Relaxed crystal structures

Ba2Mn2TiSi2O9(PO4) (P-1), relaxed in r2SCAN+U:
{"group": "P-1", "cell": {"a": 5.415, "b": 7.042, "c": 14.727, "alpha": 84.31, "beta": 88.05, "gamma": 89.78}, "sites": [["Ba", "2i", 0.2359, 0.3466, 0.6627], ["Ba", "2i", 0.2603, 0.1744, 0.3994], ["Mn", "1a", 0, 0, 0], ["Mn", "1c", 0, 0.5, 0], ["Mn", "2i", 0.4835, 0.2479, 0.9976], ["Ti", "2i", 0.2256, 0.798, 0.7975], ["Si", "2i", 0.2786, 0.4886, 0.1851], ["Si", "2i", 0.2809, 0.9309, 0.1889], ["P", "2i", 0.2509, 0.7198, 0.4782], ["O", "2i", 0.0241, 0.836, 0.4441], ["O", "2i", 0.0223, 0.392, 0.2232], ["O", "2i", 0.0266, 0.0118, 0.2299], ["O", "2i", 0.1313, 0.2592, 0.9571], ["O", "2i", 0.2232, 0.7796, 0.9172], ["O", "2i", 0.24, 0.6999, 0.5842], ["O", "2i", 0.2555, 0.5286, 0.4371], ["O", "2i", 0.281, 0.7021, 0.2177], ["O", "2i", 0.3011, 0.5027, 0.0722], ["O", "2i", 0.2999, 0.9693, 0.0759], ["O", "2i", 0.4752, 0.9914, 0.7671], ["O", "2i", 0.4803, 0.6141, 0.7719], ["O", "2i", 0.4844, 0.8349, 0.445]]}

BaPbMnTiO6 (R3m), relaxed in r2SCAN+U:
{"group": "R3m", "cell": {"a": 5.544, "c": 13.663}, "sites": [["Ti", "3a", 0, 0, 0.002], ["Mn", "3a", 0, 0, 0.4979], ["Ba", "3a", 0, 0, 0.2476], ["Pb", "3a", 0, 0, 0.7575], ["O", "9b", 0.167, 0.833, 0.0776], ["O", "9b", 0.8321, 0.1679, 0.9054]]}

Pb2MnTiO6 (I4mm), relaxed in r2SCAN+U:
{"group": "I4mm", "cell": {"a": 5.486, "c": 7.835}, "sites": [["Pb", "4b", 0, 0.5, 0], ["Mn", "2a", 0, 0, 0.2375], ["Ti", "2a", 0, 0, 0.7429], ["O", "2a", 0, 0, 0.4729], ["O", "2a", 0, 0, 0.9818], ["O", "8c", 0.2465, 0.2465, 0.2257]]}

MnVO4 (P-1), relaxed in r2SCAN+U:
{"group": "P-1", "cell": {"a": 4.548, "b": 5.579, "c": 4.839, "alpha": 91.25, "beta": 92.99, "gamma": 83.51}, "sites": [["Mn", "2i", 0.4971, 0.6557, 0.2406], ["V", "2i", 0.0506, 0.1619, 0.2522], ["O", "2i", 0.2555, 0.3632, 0.4239], ["O", "2i", 0.2194, 0.8825, 0.4197], ["O", "2i", 0.7325, 0.376, 0.0963], ["O", "2i", 0.7778, 0.8882, 0.0476]]}

PbMnO3 (P63mc), relaxed in r2SCAN+U:
{"group": "P6_3mc", "cell": {"a": 5.524, "c": 9.21}, "sites": [["Pb", "2a", 0, 0, 0.02], ["Pb", "2b", "1/3", "2/3", 0.2418], ["Mn", "2b", "1/3", "2/3", 0.5819], ["Mn", "2b", "1/3", "2/3", 0.8582], ["O", "6c", 0.5017, 0.4983, -0.0365], ["O", "6c", 0.1848, 0.8152, 0.7153]]}

Bi2Mn2O7 (Fd-3m), relaxed in r2SCAN+U:
{"group": "Fd-3m", "origin": 2, "cell": {"a": 10.149}, "sites": [["Bi", "16d", 0.5, 0.5, 0.5], ["Mn", "16c", 0, 0, 0], ["O", "48f", 0.3218, 0.125, 0.125], ["O", "8b", 0.375, 0.375, 0.375]]}

NiMn5O12 (Cmmm), relaxed in r2SCAN+U:
{"group": "Cmmm", "cell": {"a": 6.169, "b": 6.179, "c": 8.623}, "sites": [["Ni", "2a", 0, 0, 0], ["Mn", "4k", 0, 0, 0.332], ["Mn", "2c", 0.5, 0, 0.5], ["Mn", "4l", 0, 0.5, 0.1651], ["O", "4g", 0.3027, 0, 0], ["O", "8o", 0.3056, 0, 0.3324], ["O", "4j", 0, 0.1948, 0.5], ["O", "8n", 0, 0.1934, 0.1659]]}

Mn5SiO12 (Cmmm), relaxed in r2SCAN+U:
{"group": "Cmmm", "cell": {"a": 6.169, "b": 6.151, "c": 8.532}, "sites": [["Si", "2a", 0, 0, 0], ["Mn", "4k", 0, 0, 0.3301], ["Mn", "2c", 0.5, 0, 0.5], ["Mn", "4l", 0, 0.5, 0.1624], ["O", "4g", 0.2959, 0, 0], ["O", "8o", 0.3052, 0, 0.3309], ["O", "4j", 0, 0.1945, 0.5], ["O", "8n", 0, 0.1891, 0.1559]]}
